Relaxed point defects in KCuS4Ir2 (P-3m1)

Each is one defect in a periodic cell, named by the atoms that it adds and removes. Nearby atoms may have rearranged, and its site needn't be the most stable one. Unless it was free, the lattice is the bulk crystal's, which may come from another functional.

Ir in place of one S atom (Cu7Ir15K7S27, charge -3), loosely relaxed in r2SCAN:
56
Lattice="7.3015 6.3233 0 -1.8254 9.4849 0 0 0 13.3435" pbc="T T T"
K 1.789 3.228 0.078
K 3.647 6.33 0.082
K 0.053 6.387 0.067
S 3.584 8.564 2.233
S 1.897 11.716 2.227
S -0.023 2.181 2.275
S 1.814 5.347 2.322
S 5.463 5.342 2.292
S -0.01 8.523 2.274
S 5.483 11.639 2.256
Ir 5.415 7.446 3.398
Ir 0.033 10.637 3.397
Ir 5.451 13.778 3.399
Ir -0.018 4.28 3.452
Ir 3.646 4.305 3.459
Ir 1.81 7.471 3.458
Ir 3.653 10.625 3.467
S 1.808 3.22 4.619
S -0.04 6.441 4.599
S 3.647 6.405 4.609
S 5.475 9.533 4.612
S 1.803 9.583 4.603
S 3.657 12.758 4.606
Ir 0.037 0.206 4.688
Cu 1.328 2.165 6.588
Cu 4.77 6.287 6.6
Cu -0.479 7.208 6.639
Cu 6.003 8.489 6.571
Cu 0.769 9.471 6.622
Cu 4.136 13.549 6.646
Cu -1.814 9.424 6.959
S 1.756 3.054 8.687
S 3.781 6.28 8.711
S -0.043 6.439 8.714
S 1.742 9.447 8.719
S 5.558 9.389 8.679
S 3.688 12.743 8.725
S 5.478 15.764 9.067
Ir 1.827 5.26 9.783
Ir 3.669 8.401 9.838
Ir 1.798 11.572 9.849
Ir 5.487 11.597 9.833
Ir 0.002 2.101 10.019
Ir 5.467 5.245 10.072
Ir 0.017 8.412 10.064
S 3.543 4.176 11.028
S 0.014 4.283 11.016
S 1.908 7.308 11.029
S 3.651 10.527 10.973
S 5.411 7.416 11.155
S 0.056 10.583 11.154
S 5.485 13.594 11.166
K 7.285 6.354 13.338
K 1.836 9.513 13.313
K 5.468 9.569 13.325
K 3.622 12.682 13.313

Ir in place of one S atom (Cu7Ir15K7S27, charge -2, atomic moments summing to 0.8 μB), loosely relaxed in r2SCAN:
56
Lattice="7.3015 6.3233 0 -1.8254 9.4849 0 0 0 13.3435" pbc="T T T"
K 1.806 3.193 0.068
K 0.034 6.334 0.064
K 3.634 6.299 0.07
S 3.568 8.519 2.242
S 1.889 11.662 2.248
S -0.034 2.148 2.266
S 1.806 5.301 2.323
S 5.451 5.296 2.28
S -0.02 8.472 2.262
S 5.456 11.552 2.254
Ir 1.787 7.431 3.449
Ir 5.406 7.425 3.386
Ir 0.008 10.6 3.379
Ir 5.448 13.708 3.379
Ir -0.027 4.227 3.453
Ir 3.641 4.26 3.459
Ir 3.637 10.567 3.479
Ir -0.002 0.079 4.635
S 1.793 3.166 4.607
S -0.049 6.386 4.591
S 3.64 6.365 4.599
S 1.76 9.533 4.598
S 5.472 9.48 4.615
S 3.645 12.709 4.607
Cu 1.355 2.213 6.607
Cu 4.745 6.313 6.58
Cu -0.486 7.134 6.637
Cu 5.98 8.589 6.615
Cu 0.86 9.481 6.646
Cu 4.153 13.517 6.63
Cu -1.806 9.451 6.934
S 1.769 3.04 8.689
S 3.799 6.28 8.687
S -0.03 6.42 8.703
S 1.752 9.434 8.717
S 5.566 9.387 8.705
S 3.701 12.72 8.707
S -1.807 9.445 9.049
Ir 1.842 5.246 9.767
Ir 3.686 8.386 9.834
Ir 1.81 11.556 9.839
Ir 5.497 11.591 9.832
Ir 0.012 2.095 10.017
Ir 5.478 5.229 10.029
Ir 0.031 8.396 10.037
S 3.564 4.164 11.003
S 0.036 4.279 11.003
S 1.913 7.288 11.009
S 3.661 10.514 10.964
S 5.419 7.384 11.138
S 0.068 10.562 11.142
S 5.489 13.589 11.148
K 7.288 6.323 13.331
K 1.84 9.475 13.294
K 5.476 9.521 13.288
K 3.612 12.648 13.297

Ir in place of one S atom (Cu7Ir15K7S27, charge -4, atomic moments summing to 0.8 μB), loosely relaxed in r2SCAN:
56
Lattice="7.3015 6.3233 0 -1.8254 9.4849 0 0 0 13.3435" pbc="T T T"
K 7.286 6.351 0
K 1.779 3.226 0.09
K 3.652 6.31 0.092
K 0.047 6.384 0.075
S 3.577 8.528 2.214
S 5.484 11.591 2.228
S 1.89 11.705 2.213
S -0.024 2.139 2.274
S 1.814 5.33 2.316
S 5.487 5.33 2.283
S -0.025 8.506 2.268
Ir -0.014 4.246 3.439
Ir 3.655 4.292 3.443
Ir 5.405 7.44 3.4
Ir 1.794 7.453 3.442
Ir 0.037 10.617 3.384
Ir 3.648 10.598 3.44
Ir 5.466 13.739 3.393
S 1.821 3.199 4.604
S -0.035 6.393 4.601
S 3.632 6.39 4.607
S 5.461 9.519 4.601
S 1.803 9.562 4.598
S 3.657 12.718 4.596
Ir 0.031 0.138 4.69
Cu 1.269 2.186 6.588
Cu 4.789 6.309 6.573
Cu -0.523 7.292 6.618
Cu 6.06 8.487 6.558
Cu 0.744 9.5 6.619
Cu 4.174 13.594 6.618
Cu -1.82 9.463 6.971
S 1.763 3.079 8.704
S 3.774 6.298 8.707
S -0.031 6.449 8.712
S 5.556 9.424 8.69
S 1.749 9.471 8.725
S 3.679 12.746 8.721
S -1.817 9.472 9.073
Ir 1.83 5.277 9.815
Ir 3.681 8.417 9.856
Ir 1.8 11.586 9.875
Ir 5.485 11.621 9.852
Ir 0.002 2.125 10.029
Ir 5.467 5.261 10.058
Ir 0.02 8.431 10.06
S 3.556 4.187 11.047
S 0.009 4.306 11.035
S 1.91 7.329 11.043
S 3.655 10.539 10.992
S 5.415 7.418 11.162
S 0.047 10.592 11.177
S 5.485 13.624 11.174
K 1.823 9.514 13.329
K 5.476 9.538 13.327
K 3.636 12.683 13.325

Ir in place of one K atom (Cu7Ir15K6S28, charge +2), loosely relaxed in r2SCAN:
56
Lattice="7.3015 6.3233 0 -1.8254 9.4849 0 0 0 13.3435" pbc="T T T"
K 1.773 3.069 0.084
K 3.746 6.316 0.099
K -0.041 6.412 0.087
K 5.527 9.389 0.115
K 1.707 9.492 0.097
K 3.713 12.736 0.094
S 0.008 2.067 2.295
S 1.82 5.271 2.266
S 5.508 5.286 2.302
S -0.036 8.44 2.299
S 3.627 8.435 2.283
S 1.834 11.599 2.291
S 5.471 11.581 2.289
Ir 0.002 4.198 3.415
Ir 3.653 4.226 3.416
Ir 1.803 7.376 3.424
Ir 5.468 7.379 3.426
Ir -0.003 10.531 3.435
Ir 3.644 10.532 3.436
Ir 5.471 13.692 3.439
S 1.824 3.16 4.543
S 3.638 6.315 4.545
S 7.288 6.319 4.511
S 5.473 9.483 4.548
S 3.632 12.638 4.546
S -0.002 6.3 4.553
S 1.821 9.472 4.551
Cu 7.208 6.359 6.601
Cu 1.817 3.223 6.669
Cu 0.056 6.257 6.674
Cu 3.649 6.261 6.67
Cu 1.874 9.488 6.669
Cu 5.476 9.553 6.67
Cu 3.563 12.638 6.67
S 7.284 6.345 8.689
S 1.856 3.206 8.799
S 0.039 6.278 8.793
S 3.632 6.324 8.795
S 1.851 9.513 8.782
S 5.472 9.503 8.785
S 3.658 12.632 8.792
Ir 0.014 2.095 9.911
Ir 5.495 5.292 9.922
Ir -0.012 8.446 9.87
Ir 3.621 8.464 9.927
Ir 1.844 5.273 9.96
Ir 5.495 11.538 9.957
Ir 1.886 11.629 9.971
S 5.434 7.405 11.045
S 0.034 10.556 10.964
S 5.485 13.663 10.987
S 0.012 4.198 11.104
S 3.672 4.234 11.111
S 1.806 7.402 11.078
S 3.661 10.534 11.126
Ir -1.785 9.468 11.691

Ir in place of one K atom (Cu7Ir15K6S28, charge +1, atomic moments summing to 0.9 μB), loosely relaxed in r2SCAN:
56
Lattice="7.3015 6.3233 0 -1.8254 9.4849 0 0 0 13.3435" pbc="T T T"
K 1.77 3.066 0.078
K 3.742 6.313 0.095
K -0.04 6.415 0.083
K 5.526 9.396 0.112
K 1.708 9.494 0.086
K 3.713 12.737 0.092
S 0.006 2.067 2.28
S 1.82 5.271 2.258
S 5.51 5.287 2.284
S -0.032 8.443 2.288
S 3.629 8.436 2.276
S 1.83 11.595 2.278
S 5.476 11.583 2.281
Ir -0.002 4.196 3.415
Ir 3.655 4.226 3.408
Ir 1.802 7.38 3.424
Ir 5.47 7.38 3.425
Ir -0.004 10.533 3.436
Ir 3.643 10.534 3.43
Ir 5.472 13.696 3.437
S 1.821 3.165 4.539
S -0.003 6.301 4.547
S 3.638 6.314 4.539
S 7.282 6.321 4.52
S 1.82 9.478 4.549
S 5.469 9.485 4.546
S 3.629 12.643 4.542
Cu 7.18 6.349 6.617
Cu 1.829 3.234 6.668
Cu 0.062 6.224 6.668
Cu 3.659 6.248 6.668
Cu 1.874 9.514 6.668
Cu 5.472 9.516 6.671
Cu 3.567 12.642 6.67
S 7.287 6.338 8.711
S 1.861 3.204 8.799
S 0.041 6.28 8.788
S 3.642 6.323 8.798
S 1.853 9.515 8.783
S 5.474 9.497 8.788
S 3.66 12.636 8.796
Ir 0.021 2.104 9.904
Ir 5.489 5.289 9.946
Ir 0.004 8.44 9.855
Ir 3.632 8.465 9.927
Ir 5.507 11.552 9.946
Ir 1.846 5.273 9.957
Ir 1.885 11.624 9.97
S 0.016 10.548 10.98
S 5.484 13.666 11.013
S 0.017 4.201 11.099
S 3.666 4.227 11.121
S 1.811 7.403 11.075
S 5.423 7.411 11.059
S 3.669 10.539 11.12
Ir -1.808 9.477 11.755
